Relaxed structures: P-62m TaN(11-20) on P4/nmm NdOBr(001)

2 cells of TaN(11-20) on 3 of NdOBr(001), with [0001] along [110]; the film is strained by −1.5% and −4.5% in the plane and +2.8% along its normal. The learned potential PET-MAD placed the film on the substrate, for up to three pairs of terminations. DFT then relaxed up to 6 Å on each side of the interface, with the rest of the substrate held and the rest of the film rigid, and the same atoms of each slab alone.

The interface (18 Br, 30 N, 18 Nd, 18 O and 30 Ta atoms), relaxed in r2SCAN+rVV10:
114
Lattice="4.0469 4.0469 0 -8.0938 4.0469 0 0 0 50.4" pbc="T T F"
Br -6.072 4.049 7.619
Br -2.025 4.049 7.619
Br 2.022 4.049 7.619
Nd -4.046 2.024 9.247
Nd 0.001 2.024 9.247
Nd -4.046 6.071 9.247
O -2.019 2.025 10.483
O -8.09 4.048 10.485
O -4.043 4.048 10.485
O 0.004 4.048 10.485
O -6.066 6.071 10.483
O -2.019 6.071 10.483
Nd -6.069 4.049 11.726
Nd -2.022 4.049 11.726
Nd 2.025 4.049 11.726
Br -4.047 2.023 13.26
Br 0 2.023 13.26
Br -4.047 6.07 13.26
Br -6.07 4.047 15.371
Br -2.023 4.047 15.371
Br 2.023 4.047 15.371
Nd -4.047 2.023 16.886
Nd 0 2.023 16.886
Nd -4.047 6.07 16.886
O 0 0 18.066
O -2.023 2.023 18.066
O 2.023 2.023 18.066
O -4.047 4.047 18.066
O 0 4.047 18.066
O -2.023 6.07 18.066
Nd -6.07 4.047 19.246
Nd -2.023 4.047 19.246
Nd 2.023 4.047 19.246
Br -4.047 2.023 20.76
Br 0 2.023 20.76
Br -4.047 6.07 20.76
Br -6.07 4.047 22.872
Br -2.023 4.047 22.872
Br 2.023 4.047 22.872
Nd 0.002 2.021 24.387
Nd -4.05 6.073 24.37
Nd 0.003 6.067 24.368
O -4.046 4.046 25.54
O -2.023 6.069 25.54
O -2.026 2.019 25.556
O 0.004 4.049 25.556
O -6.066 6.072 25.561
O -4.049 8.089 25.561
Nd -6.066 4.042 26.724
Nd -2.027 4.05 26.716
Nd 2.023 4.047 26.74
Br 0.002 2.02 28.295
Br -4.084 2.06 28.309
Br -4.002 6.024 28.308
N -2.154 2.159 31.113
N -0.14 4.174 31.113
N -5.915 5.901 31.11
N -3.881 7.935 31.11
N -4.034 4.031 31.507
N -2.011 6.054 31.507
Ta -1.978 3.996 31.994
Ta -6.091 4.065 31.992
Ta 0.047 6.018 31.975
Ta -4.069 6.09 31.972
Ta -0.998 0.995 32.104
Ta 1.025 3.018 32.104
N -2.86 2.849 33.672
N -0.833 4.877 33.672
N -5.21 5.213 33.67
N -3.19 7.232 33.67
N -1 0.996 34.167
N 1.024 3.019 34.167
Ta -1.016 3.031 34.724
Ta -7.054 5.031 34.723
Ta 1.008 5.054 34.723
Ta -5.03 7.055 34.722
Ta -4.035 4.031 34.766
Ta -2.012 6.055 34.766
N -2.176 2.159 36.314
N -0.153 4.183 36.314
N -5.893 5.903 36.313
N -3.87 7.926 36.313
N -4.035 4.03 36.824
N -2.011 6.053 36.824
Ta -0.998 0.997 37.447
Ta 1.025 3.02 37.447
Ta -6.072 4.045 37.391
Ta -1.997 4.016 37.391
Ta 0.027 6.039 37.391
Ta -4.049 6.069 37.391
N -2.908 2.905 39.033
N -0.885 4.928 39.033
N -5.163 5.158 39.032
N -3.14 7.181 39.032
N -1.001 0.996 39.45
N 1.023 3.02 39.45
Ta -1.011 3.031 40.008
Ta -7.059 5.032 40.009
Ta 1.012 5.054 40.008
Ta -5.036 7.055 40.009
Ta -4.036 4.033 40.254
Ta -2.012 6.056 40.254
N -2.084 2.077 41.621
N -0.06 4.1 41.621
N -5.99 5.985 41.62
N -3.966 8.009 41.62
N -4.035 4.031 42.574
Ta -1.959 3.977 42.619
Ta -6.117 4.087 42.622
Ta 0.064 6 42.619
Ta -4.093 6.11 42.622
N -2.012 6.055 42.574
Ta -1 0.996 42.914
Ta 1.024 3.02 42.914

The strained slab of P-62m TaN(11-20) alone (30 N and 30 Ta atoms), relaxed in r2SCAN+rVV10:
60
Lattice="4.0469 4.0469 0 -8.0938 4.0469 0 0 0 25.6" pbc="T T F"
N -2.16 2.15 6.913
N -0.136 4.173 6.913
N -5.906 5.897 6.915
N -3.882 7.921 6.915
N -4.033 4.023 7.316
N -2.009 6.047 7.316
Ta -1.974 3.987 7.793
Ta -6.091 4.059 7.794
Ta 0.049 6.011 7.793
Ta -4.067 6.083 7.794
Ta -0.998 0.989 7.906
Ta 1.026 3.012 7.906
N -2.855 2.842 9.481
N -0.832 4.866 9.481
N -5.209 5.203 9.482
N -3.186 7.226 9.482
N -0.997 0.988 9.972
N 1.026 3.011 9.972
Ta -1.013 3.022 10.533
Ta -7.052 5.024 10.533
Ta 1.01 5.045 10.533
Ta -5.028 7.047 10.533
Ta -4.032 4.022 10.577
Ta -2.009 6.046 10.577
N -2.174 2.151 12.124
N -0.151 4.175 12.124
N -5.891 5.895 12.123
N -3.868 7.918 12.123
N -4.033 4.022 12.634
N -2.009 6.045 12.634
Ta -6.07 4.037 13.201
Ta -1.995 4.008 13.201
Ta 0.029 6.031 13.201
Ta -4.047 6.061 13.201
Ta -0.996 0.989 13.257
Ta 1.027 3.012 13.257
N -2.906 2.897 14.843
N -0.883 4.92 14.843
N -5.161 5.15 14.842
N -3.138 7.173 14.842
N -0.999 0.988 15.26
N 1.025 3.011 15.26
Ta -1.009 3.023 15.818
Ta -7.057 5.024 15.819
Ta 1.014 5.046 15.818
Ta -5.034 7.047 15.819
Ta -4.034 4.025 16.064
Ta -2.01 6.048 16.064
N -2.082 2.069 17.43
N -0.058 4.092 17.43
N -5.988 5.977 17.43
N -3.964 8.001 17.43
N -4.033 4.023 18.384
Ta -1.957 3.969 18.429
Ta -6.115 4.079 18.432
N -2.01 6.047 18.384
Ta 0.067 5.992 18.429
Ta -4.091 6.102 18.432
Ta -0.998 0.988 18.724
Ta 1.026 3.012 18.724
